Relaxed structures: Cmcm Pd3Te2(010) on R3m NiS(11-20)

4 cells of Pd3Te2(010) on 7 of NiS(11-20), with [100] along [1-105]; the film is strained by −0.7% and −2.7% in the plane and +2.3% along its normal. The learned potential PET-MAD placed the film on the substrate, for up to three pairs of terminations. DFT then relaxed up to 6 Å on each side of the interface, with the rest of the substrate held and the rest of the film rigid, and the same atoms of each slab alone.

The interface (63 Ni, 48 Pd, 63 S and 32 Te atoms), relaxed in r2SCAN+rVV10:
206
Lattice="-5.196 -5.4683 0 11.4313 -10.9366 0 0 0 40.32" pbc="T T F"
S 0.069 -10.261 7.271
S 3.187 -10.261 7.271
S 6.304 -10.261 7.271
S 9.422 -10.261 7.271
S -4.088 -4.793 7.271
S -0.97 -4.793 7.271
S 2.148 -4.793 7.271
Ni 1.593 -11.698 7.904
Ni 4.711 -11.698 7.904
Ni 7.828 -11.698 7.904
Ni -2.564 -6.23 7.904
Ni 0.554 -6.23 7.904
Ni 3.671 -6.23 7.904
Ni -0.485 -0.761 7.904
S 3.136 -12.871 8.825
S 6.253 -12.871 8.825
S 9.371 -12.871 8.825
S -1.021 -7.402 8.825
S 2.096 -7.402 8.825
S 5.214 -7.402 8.825
S 1.057 -1.934 8.825
Ni 6.115 -15.025 9.027
Ni 1.958 -9.557 9.027
Ni 5.075 -9.557 9.027
Ni 8.193 -9.557 9.027
Ni -2.199 -4.088 9.027
Ni 0.918 -4.088 9.027
Ni 4.036 -4.088 9.027
Ni 2.087 -11.604 10.369
Ni 5.205 -11.604 10.369
Ni 8.323 -11.604 10.369
Ni -2.069 -6.136 10.369
Ni 1.048 -6.136 10.369
Ni 4.166 -6.136 10.369
Ni 0.009 -0.667 10.369
S 0.42 -9.99 10.59
S 3.538 -9.99 10.59
S 6.655 -9.99 10.59
S 9.773 -9.99 10.59
S -3.736 -4.522 10.59
S -0.619 -4.522 10.59
S 2.499 -4.522 10.59
S 2.525 -12.751 12.173
S 5.643 -12.751 12.173
S 8.76 -12.751 12.173
S -1.632 -7.282 12.173
S 1.486 -7.282 12.173
S 4.603 -7.282 12.173
S 0.447 -1.814 12.173
Ni 4.153 -14.39 12.52
Ni 7.271 -14.39 12.52
Ni -0.003 -8.922 12.52
Ni 3.114 -8.922 12.52
Ni 6.232 -8.922 12.52
Ni -1.043 -3.454 12.52
Ni 2.075 -3.454 12.52
S 5.643 -15.511 13.767
Ni 4.153 -12.231 13.767
Ni 7.271 -12.231 13.767
S 1.486 -10.042 13.767
S 4.603 -10.042 13.767
S 7.721 -10.042 13.767
Ni -3.121 -6.763 13.767
Ni -0.004 -6.763 13.767
Ni 3.114 -6.763 13.767
Ni 6.232 -6.763 13.767
S -2.671 -4.574 13.767
S 0.447 -4.574 13.767
S 3.564 -4.574 13.767
Ni -1.043 -1.295 13.767
Ni 4.153 -14.39 15.013
Ni 7.271 -14.39 15.013
Ni -0.003 -8.922 15.013
Ni 3.114 -8.922 15.013
Ni 6.232 -8.922 15.013
Ni -1.043 -3.454 15.013
Ni 2.075 -3.454 15.013
S 4.594 -7.275 15.344
S 2.532 -12.765 15.407
S 5.655 -12.751 15.362
S 8.768 -12.748 15.351
S -1.636 -7.284 15.37
S 1.485 -7.287 15.368
S 0.446 -1.815 15.364
S 3.574 -10.088 16.93
S 0.459 -10.025 16.924
S 6.723 -10.015 16.908
S -0.613 -4.568 16.892
S -3.746 -4.529 16.922
S 2.486 -4.5 16.915
S 9.772 -9.944 16.951
Ni 5.256 -11.631 17.204
Ni 8.336 -11.581 17.176
Ni 0.999 -6.157 17.233
Ni 4.065 -6.149 17.186
Ni -0.043 -0.692 17.225
Ni -2.134 -6.167 17.255
Ni 2.071 -11.697 17.366
Ni 5.204 -9.521 18.424
S 5.469 -7.347 18.38
Ni 6.133 -14.983 18.463
S 9.649 -12.789 18.548
Ni 2.072 -9.522 18.529
Ni 8.279 -9.481 18.532
Ni -2.115 -4.025 18.454
Ni 0.998 -4.01 18.481
Ni 4.094 -4 18.451
S -0.717 -7.285 18.62
S 2.373 -7.295 18.586
S 1.385 -1.837 18.603
S 6.35 -12.821 18.751
S 3.189 -12.784 19.019
Ni 8.074 -11.703 19.619
Ni 4.035 -6.169 19.634
Ni -2.188 -6.134 19.749
Ni 0.899 -6.117 19.722
Ni -0.142 -0.748 19.705
Ni 4.894 -11.567 19.805
Ni 6.652 -6.369 19.882
S 0.417 -9.924 19.994
S 6.634 -10.155 20.11
S -3.754 -4.504 20.055
S -0.597 -4.439 20.091
S 3.706 -9.684 20.156
S 2.536 -4.608 20.175
S 9.706 -10.271 20.311
Pd 4.792 -7.89 21.526
Pd -0.61 -2.675 21.803
Pd 2.619 -10.935 21.997
Pd 2.544 -6.213 21.984
Pd -3.547 -5.94 21.966
Pd 6.08 -14.72 22.096
Pd 0.585 -8.91 22.11
Pd 8.68 -11.658 22.178
Te -1.434 -7.345 22.573
Te 4.495 -12.702 22.678
Te 6.833 -9.819 23.069
Te 5.43 -5.947 23.113
Te -2.977 -3.207 23.138
Te 0.983 -4.442 23.178
Te 2.892 -8.543 23.301
Te -0.451 -0.608 23.444
Pd 6.718 -12.326 24.233
Pd 7.413 -7.43 24.189
Pd 0.876 -6.973 24.237
Pd -1.349 -5.188 24.183
Pd 3.572 -4.229 24.153
Pd 4.557 -10.506 24.283
Pd 9.243 -9.566 24.252
Pd 1.683 -2.134 24.306
Pd 5.384 -5.957 25.836
Pd -2.888 -3.19 25.826
Pd 2.817 -8.626 25.943
Pd -0.324 -0.451 26.02
Te 5.793 -14.086 26.281
Te 8.364 -11.384 26.344
Te 0.043 -8.677 26.272
Te 5.546 -8.657 26.336
Te 2.654 -5.916 26.3
Te 2.913 -11.371 26.369
Te -2.793 -5.923 26.391
Te -0.193 -3.191 26.393
Pd 5.654 -11.373 26.806
Pd 8.254 -8.648 26.774
Pd -0.053 -5.921 26.779
Pd 2.537 -3.213 26.802
Pd 7.449 -13.122 28.413
Pd 10.047 -10.388 28.413
Pd 3.824 -9.634 28.412
Pd 1.733 -7.654 28.413
Pd 6.422 -6.9 28.412
Pd 4.331 -4.92 28.413
Pd -1.892 -4.166 28.412
Pd 0.706 -1.432 28.412
Te 5.634 -11.383 29.474
Te 8.232 -8.649 29.474
Te -0.082 -5.914 29.474
Te 2.516 -3.18 29.474
Te 1.479 -10.01 29.661
Te 4.077 -7.276 29.661
Te -4.236 -4.542 29.661
Te -1.638 -1.808 29.661
Pd 5.406 -13.771 30.746
Pd 3.26 -11.723 30.743
Pd 8.004 -11.036 30.746
Pd 5.858 -8.989 30.743
Pd -0.31 -8.302 30.746
Pd -2.456 -6.255 30.743
Pd 2.288 -5.568 30.746
Pd 0.142 -3.52 30.743
Pd 1.478 -10.015 32.283
Pd 4.076 -7.281 32.283
Pd -4.238 -4.547 32.283
Pd -1.64 -1.812 32.283
Te 7.06 -12.739 32.895
Te 4.213 -10.021 32.892
Te 9.658 -10.005 32.895
Te 1.344 -7.271 32.895
Te 6.811 -7.287 32.892
Te -1.503 -4.553 32.892
Te 3.942 -4.537 32.895
Te 1.095 -1.819 32.892
Pd 4.334 -12.747 33.047
Pd 6.932 -10.013 33.047
Pd -1.381 -7.279 33.047
Pd 1.217 -4.545 33.047

The strained slab of Cmcm Pd3Te2(010) alone (48 Pd and 32 Te atoms), relaxed in r2SCAN+rVV10:
80
Lattice="-5.196 -5.4683 0 11.4313 -10.9366 0 0 0 24" pbc="T T F"
Pd 6.156 -14.485 6.614
Pd 8.748 -11.759 6.618
Pd 2.516 -10.999 6.615
Pd 0.437 -9.022 6.616
Pd 5.115 -8.264 6.617
Pd 3.036 -6.287 6.618
Pd -3.198 -5.532 6.617
Pd -0.601 -2.795 6.62
Te 4.334 -12.743 7.212
Te 6.932 -10.01 7.21
Te -1.382 -7.279 7.214
Te 1.215 -4.543 7.21
Te 2.776 -8.644 7.589
Te 5.375 -5.908 7.592
Te -2.939 -3.178 7.593
Te -0.342 -0.436 7.587
Pd 6.647 -12.348 8.642
Pd 4.623 -10.405 8.641
Pd 9.243 -9.616 8.64
Pd 7.22 -7.674 8.641
Pd 0.932 -6.881 8.643
Pd -1.093 -4.94 8.643
Pd 3.526 -4.148 8.643
Pd 1.501 -2.205 8.642
Pd 2.759 -8.661 10.257
Pd 5.388 -5.892 10.259
Pd -2.957 -3.193 10.26
Pd -0.326 -0.422 10.256
Te 5.741 -14.091 10.677
Te 2.926 -11.397 10.678
Te 8.362 -11.38 10.674
Te 0.025 -8.624 10.678
Te 5.503 -8.641 10.674
Te -2.79 -5.929 10.681
Te 2.645 -5.912 10.675
Te -0.214 -3.171 10.673
Pd 5.648 -11.36 11.181
Pd 8.215 -8.661 11.18
Pd -0.069 -5.893 11.182
Pd 2.498 -3.192 11.182
Pd 7.444 -13.119 12.771
Pd 10.042 -10.385 12.771
Pd 3.819 -9.632 12.77
Pd 1.729 -7.651 12.771
Pd 6.417 -6.898 12.77
Pd 4.327 -4.917 12.771
Pd -1.897 -4.164 12.77
Pd 0.701 -1.429 12.77
Te 5.629 -11.38 13.832
Te 8.227 -8.646 13.832
Te -0.086 -5.912 13.832
Te 2.512 -3.178 13.832
Te 1.474 -10.008 14.019
Te 4.072 -7.273 14.019
Te -4.241 -4.539 14.019
Te -1.643 -1.805 14.019
Pd 5.401 -13.768 15.104
Pd 3.255 -11.72 15.101
Pd 7.999 -11.034 15.104
Pd 5.853 -8.986 15.101
Pd -0.315 -8.3 15.104
Pd -2.46 -6.252 15.101
Pd 2.283 -5.566 15.104
Pd 0.137 -3.518 15.101
Pd 1.473 -10.012 16.64
Pd 4.071 -7.278 16.64
Pd -4.243 -4.544 16.64
Pd -1.645 -1.81 16.64
Te 4.208 -10.019 17.25
Te 6.806 -7.285 17.25
Te -1.508 -4.55 17.25
Te 1.09 -1.816 17.25
Te 7.055 -12.737 17.252
Te 9.653 -10.002 17.252
Te 1.339 -7.268 17.252
Te 3.937 -4.534 17.252
Pd 4.33 -12.744 17.405
Pd 6.928 -10.01 17.405
Pd -1.386 -7.276 17.405
Pd 1.212 -4.542 17.405

The interface (63 Ni, 48 Pd, 63 S and 32 Te atoms), relaxed in r2SCAN+rVV10:
206
Lattice="-5.196 -5.4683 0 11.4313 -10.9366 0 0 0 40.32" pbc="T T F"
S 6.292 -15.498 7.223
S 2.135 -10.03 7.223
S 5.253 -10.03 7.223
S 8.37 -10.03 7.223
S -2.022 -4.561 7.223
S 1.096 -4.561 7.223
S 4.214 -4.561 7.223
Ni 3.657 -11.471 7.984
Ni 6.774 -11.471 7.984
Ni 9.892 -11.471 7.984
Ni -3.618 -6.003 7.984
Ni -0.5 -6.003 7.984
Ni 2.617 -6.003 7.984
Ni 5.735 -6.003 7.984
Ni 4.812 -14.64 8.608
Ni 0.655 -9.172 8.608
Ni 3.773 -9.172 8.608
Ni 6.891 -9.172 8.608
Ni -3.502 -3.703 8.608
Ni -0.384 -3.703 8.608
Ni 2.734 -3.703 8.608
S 5.195 -12.585 8.934
S 8.313 -12.585 8.934
S -2.079 -7.117 8.934
S 1.038 -7.117 8.934
S 4.156 -7.117 8.934
S 7.273 -7.117 8.934
S -0.001 -1.649 8.934
S 0.525 -9.992 10.622
S 3.642 -9.992 10.622
S 6.76 -9.992 10.622
S 9.877 -9.992 10.622
S -3.632 -4.524 10.622
S -0.515 -4.524 10.622
S 2.603 -4.524 10.622
Ni 2.045 -11.656 10.957
Ni 5.163 -11.656 10.957
Ni 8.28 -11.656 10.957
Ni -2.112 -6.188 10.957
Ni 1.006 -6.188 10.957
Ni 4.123 -6.188 10.957
Ni -0.033 -0.72 10.957
Ni 6.232 -14.965 12.19
S 3.564 -12.777 12.19
S 6.682 -12.777 12.19
Ni 2.075 -9.497 12.19
Ni 5.193 -9.497 12.19
Ni 8.31 -9.497 12.19
S -0.593 -7.308 12.19
S 2.525 -7.308 12.19
S 5.643 -7.308 12.19
Ni -2.082 -4.029 12.19
Ni 1.036 -4.029 12.19
Ni 4.153 -4.029 12.19
S -1.632 -1.84 12.19
S 1.486 -1.84 12.19
Ni 2.075 -11.656 13.436
Ni 5.193 -11.656 13.436
Ni 8.31 -11.656 13.436
Ni -2.082 -6.188 13.436
Ni 1.036 -6.188 13.436
Ni 4.153 -6.188 13.436
Ni -0.003 -0.72 13.436
S 0.446 -10.017 13.783
S 3.564 -10.017 13.783
S 6.682 -10.017 13.783
S 9.799 -10.017 13.783
S -3.71 -4.548 13.783
S -0.593 -4.548 13.783
S 2.525 -4.548 13.783
S 5.642 -12.738 15.345
S 8.772 -12.737 15.323
S -1.617 -7.29 15.327
S 1.505 -7.299 15.339
S 4.618 -7.289 15.343
S 0.463 -1.798 15.34
S 2.532 -12.736 15.358
Ni 7.274 -14.367 15.646
Ni 4.147 -14.37 15.696
Ni 0.011 -8.919 15.687
Ni 3.131 -8.934 15.698
Ni 6.242 -8.909 15.687
Ni -1.033 -3.433 15.661
Ni 2.081 -3.443 15.655
S 5.649 -15.486 16.912
Ni 7.3 -12.21 16.914
S 7.732 -10.017 16.94
Ni 0.06 -6.762 16.942
Ni 3.128 -6.799 16.933
Ni 6.248 -6.752 16.947
Ni -3.091 -6.73 16.906
S -2.661 -4.554 16.886
S 0.462 -4.56 16.897
S 3.571 -4.581 16.915
Ni -1.018 -1.273 16.936
Ni 4.164 -12.226 16.969
S 1.509 -10.04 16.958
S 4.631 -10.042 16.951
Ni 7.269 -14.374 18.091
Ni -1.042 -3.415 18.145
Ni 2.071 -3.4 18.091
Ni 4.177 -14.384 18.216
Ni 3.176 -8.962 18.234
Ni 0.003 -8.916 18.176
Ni 6.246 -8.884 18.17
S 8.81 -12.776 18.511
S -1.571 -7.273 18.514
S 2.543 -12.718 18.607
S 5.679 -12.738 18.57
S 1.587 -7.362 18.585
S 4.617 -7.256 18.587
S 0.476 -1.789 18.566
Ni 1.156 -5.735 19.819
S -0.742 -4.689 19.921
S 9.74 -10.266 19.994
Ni 3.728 -5.691 19.955
S -3.815 -4.346 20.047
Ni 8.016 -11.473 20.058
S 3.582 -10.175 20.105
S 0.301 -9.978 20.107
Ni -2.404 -5.959 20.076
S 6.692 -9.781 20.169
S 2.335 -4.074 20.176
Ni 5.382 -11.501 20.292
Ni 0.127 -0.546 20.348
Ni 1.921 -11.454 20.357
Pd 6.918 -13.488 21.381
Pd 1.664 -2.348 21.701
Pd 5.002 -9.417 21.799
Pd 7.754 -8.12 21.767
Pd 4.12 -3.973 21.989
Pd 10.018 -9.697 22.233
Pd 1.375 -6.721 22.15
Pd -0.523 -4.511 22.235
Te 4.868 -12.514 22.789
Te 1.34 -11.431 22.845
Te -2.373 -2.723 22.92
Te -4.647 -5.89 23.046
Te 3.312 -8.112 23.183
Te -0.957 -7.041 23.191
Te 7.54 -10.144 23.423
Te 1.943 -4.476 23.443
Pd 0.931 -8.949 24.093
Pd 6.7 -14.169 24.245
Pd 4.212 -5.869 24.217
Pd 3.381 -10.554 24.312
Pd 5.897 -8.168 24.265
Pd 9.65 -11.521 24.425
Pd -2.457 -5.013 24.359
Pd 0.148 -2.678 24.385
Pd 5.035 -12.469 25.839
Pd -0.65 -7.036 25.876
Pd 7.66 -9.727 26.024
Pd 1.96 -4.262 26.044
Te 7.759 -12.505 26.329
Te 5.188 -15.192 26.377
Te 2.353 -12.441 26.354
Te 4.929 -9.764 26.404
Te -0.49 -9.725 26.367
Te -3.392 -6.981 26.394
Te -0.803 -4.303 26.431
Te 2.078 -6.995 26.469
Pd 2.207 -9.727 26.848
Pd 4.822 -7.01 26.825
Pd -3.551 -4.258 26.863
Pd -0.918 -1.566 26.887
Pd 6.117 -13.463 28.469
Pd 4.027 -11.482 28.47
Pd 8.715 -10.729 28.469
Pd 6.625 -8.748 28.47
Pd 0.402 -7.995 28.469
Pd -1.689 -6.014 28.47
Pd 3 -5.261 28.469
Pd 0.909 -3.28 28.47
Te 2.212 -9.743 29.531
Te 4.81 -7.009 29.531
Te -3.504 -4.275 29.531
Te -0.906 -1.54 29.531
Te 3.773 -13.839 29.718
Te 6.371 -11.105 29.718
Te -1.943 -8.37 29.718
Te 0.655 -5.636 29.718
Pd 5.553 -15.551 30.8
Pd 8.151 -12.817 30.8
Pd 1.984 -12.131 30.803
Pd -0.162 -10.083 30.8
Pd 4.582 -9.397 30.803
Pd 2.436 -7.349 30.8
Pd -3.732 -6.662 30.803
Pd -1.134 -3.928 30.803
Pd 3.771 -13.843 32.339
Pd 6.369 -11.109 32.339
Pd -1.944 -8.375 32.339
Pd 0.654 -5.641 32.339
Te 6.506 -13.85 32.949
Te 9.104 -11.116 32.949
Te 0.79 -8.382 32.949
Te 3.389 -5.647 32.949
Te 3.638 -11.099 32.952
Te 6.236 -8.365 32.952
Te -2.078 -5.631 32.952
Te 0.52 -2.897 32.952
Pd 0.912 -11.107 33.104
Pd 3.51 -8.373 33.104
Pd -4.803 -5.639 33.104
Pd -2.205 -2.905 33.104

The interface (63 Ni, 48 Pd, 63 S and 32 Te atoms), relaxed in r2SCAN+rVV10:
206
Lattice="-5.196 -5.4683 0 11.4313 -10.9366 0 0 0 40.32" pbc="T T F"
S 4.883 -12.779 7.381
S 8 -12.779 7.381
S -2.392 -7.311 7.381
S 0.726 -7.311 7.381
S 3.844 -7.311 7.381
S 6.961 -7.311 7.381
S -0.313 -1.843 7.381
Ni 6.414 -14.095 8.034
Ni -0.861 -8.627 8.034
Ni 2.257 -8.627 8.034
Ni 5.375 -8.627 8.034
Ni 8.492 -8.627 8.034
Ni -1.9 -3.159 8.034
Ni 1.218 -3.159 8.034
S 0.654 -9.979 8.934
S 3.771 -9.979 8.934
S 6.889 -9.979 8.934
S 10.007 -9.979 8.934
S -3.503 -4.511 8.934
S -0.385 -4.511 8.934
S 2.732 -4.511 8.934
Ni 1.943 -11.762 9.349
Ni 5.061 -11.762 9.349
Ni 8.179 -11.762 9.349
Ni -2.213 -6.294 9.349
Ni 0.904 -6.294 9.349
Ni 4.022 -6.294 9.349
Ni -0.135 -0.826 9.349
Ni 6.296 -14.979 10.597
S 3.482 -12.779 10.633
S 6.6 -12.779 10.633
Ni 2.139 -9.51 10.597
Ni 5.257 -9.51 10.597
Ni 8.374 -9.51 10.597
S -0.674 -7.311 10.633
S 2.443 -7.311 10.633
S 5.561 -7.311 10.633
Ni -2.018 -4.042 10.597
Ni 1.1 -4.042 10.597
Ni 4.217 -4.042 10.597
S -1.714 -1.842 10.633
S 1.404 -1.842 10.633
Ni 2.038 -11.644 11.845
Ni 5.156 -11.644 11.845
Ni 8.273 -11.644 11.845
Ni -2.119 -6.175 11.845
Ni 0.999 -6.175 11.845
Ni 4.117 -6.175 11.845
Ni -0.04 -0.707 11.845
S 0.446 -10.017 12.194
S 3.564 -10.017 12.194
S 6.682 -10.017 12.194
S 9.799 -10.017 12.194
S -3.71 -4.548 12.194
S -0.593 -4.548 12.194
S 2.525 -4.548 12.194
S 2.525 -12.751 13.743
S 5.643 -12.751 13.743
S 8.76 -12.751 13.743
S -1.632 -7.282 13.743
S 1.486 -7.282 13.743
S 4.603 -7.282 13.743
S 0.447 -1.814 13.743
Ni 4.153 -14.39 14.09
Ni 7.271 -14.39 14.09
Ni -0.003 -8.922 14.09
Ni 3.114 -8.922 14.09
Ni 6.232 -8.922 14.09
Ni -1.043 -3.454 14.09
Ni 2.075 -3.454 14.09
Ni 4.16 -12.237 15.334
Ni 7.267 -12.238 15.33
S 1.486 -10.035 15.343
S 4.629 -10.038 15.317
S 7.725 -10.048 15.341
Ni -3.12 -6.775 15.343
Ni 3.103 -6.753 15.331
Ni 6.228 -6.763 15.335
S 0.44 -4.579 15.34
S 3.57 -4.571 15.332
Ni -1.059 -1.3 15.329
S 5.642 -15.512 15.35
Ni -0.003 -6.77 15.35
S -2.672 -4.581 15.351
Ni 3.115 -8.9 16.54
Ni 4.142 -14.393 16.587
Ni 7.261 -14.401 16.582
Ni -0.018 -8.922 16.608
Ni 6.239 -8.93 16.576
Ni -1.06 -3.465 16.581
Ni 2.051 -3.477 16.563
S 2.532 -12.758 16.908
S 5.649 -12.768 16.946
S 8.74 -12.74 16.934
S 4.59 -7.235 16.935
S 0.426 -1.813 16.908
S -1.64 -7.304 16.96
S 1.476 -7.304 16.953
S 3.585 -10.114 18.319
S 2.438 -4.646 18.423
S 9.723 -9.988 18.54
S -3.765 -4.602 18.511
S -0.657 -4.554 18.511
S 0.444 -9.967 18.576
S 6.684 -10.001 18.552
Ni 2.049 -11.604 18.81
Ni 5.214 -11.649 18.867
Ni 8.213 -11.598 18.896
Ni -2.129 -6.189 18.894
Ni 0.985 -6.194 18.909
Ni 4.109 -6.066 18.917
Ni -0.091 -0.708 18.856
Ni 2.274 -9.377 19.773
Ni 5.01 -9.402 19.78
S 5.659 -7.33 19.813
S 1.439 -1.894 19.848
Ni 6.142 -14.895 19.905
S 9.744 -12.701 19.932
Ni 1.011 -3.99 19.869
Ni -2.16 -3.886 19.869
S 3.563 -12.593 20.029
S 6.702 -12.796 20.071
Ni 8.288 -9.289 20.054
S 2.518 -7.263 20.101
S -0.589 -7.139 20.148
Ni -0.486 -9.293 20.449
Pd 4.448 -6.295 21.564
Pd -0.778 -5.238 21.611
Pd 3.723 -10.779 21.675
Pd 10.482 -11.464 21.84
Pd 6.391 -8.417 21.817
Pd 7.617 -14.201 21.902
Pd 1.629 -8.742 22.115
Pd 0.99 -2.487 22.064
Te 2.978 -4.159 22.277
Te 8.467 -9.892 22.549
Te 5.616 -12.396 22.942
Te 1.488 -11.253 23.015
Te -3.883 -5.561 23.126
Te -1.43 -2.958 23.078
Te 4.119 -8.598 23.177
Te 0.207 -6.907 23.332
Pd 2.751 -6.353 23.942
Pd 5.524 -14.87 24.014
Pd 3.272 -13.094 24.041
Pd 8.077 -12.151 24.046
Pd 0.59 -4.433 24.106
Pd 6.173 -10.084 24.155
Pd -0.221 -9.494 24.199
Pd -2.233 -7.519 24.188
Pd 1.646 -11.15 25.731
Pd 4.165 -8.436 25.823
Pd -4.093 -5.641 25.789
Pd -1.508 -2.958 25.772
Te 7.179 -13.862 26.181
Te 4.354 -11.17 26.208
Te 9.79 -11.144 26.151
Te 6.928 -8.416 26.247
Te 4.1 -5.671 26.221
Te 1.235 -2.909 26.228
Te 1.482 -8.444 26.309
Te -1.375 -5.661 26.291
Pd 4.465 -13.89 26.624
Pd 1.375 -5.671 26.596
Pd 7.084 -11.147 26.669
Pd -1.243 -8.409 26.72
Pd 6.278 -15.596 28.289
Pd 8.876 -12.861 28.289
Pd 2.653 -12.108 28.289
Pd 0.562 -10.127 28.289
Pd 5.25 -9.374 28.289
Pd 3.16 -7.393 28.289
Pd -3.063 -6.64 28.289
Pd -0.465 -3.906 28.289
Te 4.463 -13.856 29.35
Te 7.061 -11.122 29.35
Te -1.253 -8.388 29.35
Te 1.345 -5.654 29.35
Te 2.906 -9.75 29.537
Te 5.504 -7.015 29.537
Te -2.81 -4.281 29.537
Te -0.212 -1.547 29.537
Pd 6.832 -13.51 30.623
Pd 4.687 -11.462 30.619
Pd 9.43 -10.776 30.623
Pd 7.285 -8.728 30.619
Pd 1.117 -8.042 30.623
Pd -1.029 -5.994 30.619
Pd 3.715 -5.308 30.623
Pd 1.569 -3.26 30.619
Pd 2.905 -9.754 32.159
Pd 5.502 -7.02 32.159
Pd -2.811 -4.286 32.159
Pd -0.213 -1.552 32.159
Te 5.888 -15.213 32.771
Te 3.041 -12.495 32.768
Te 8.486 -12.479 32.771
Te 5.639 -9.761 32.768
Te 0.173 -9.744 32.771
Te -2.674 -7.027 32.768
Te 2.771 -7.01 32.771
Te -0.076 -4.292 32.768
Pd 5.761 -12.486 32.923
Pd 8.359 -9.752 32.923
Pd 0.045 -7.018 32.923
Pd 2.643 -4.284 32.923
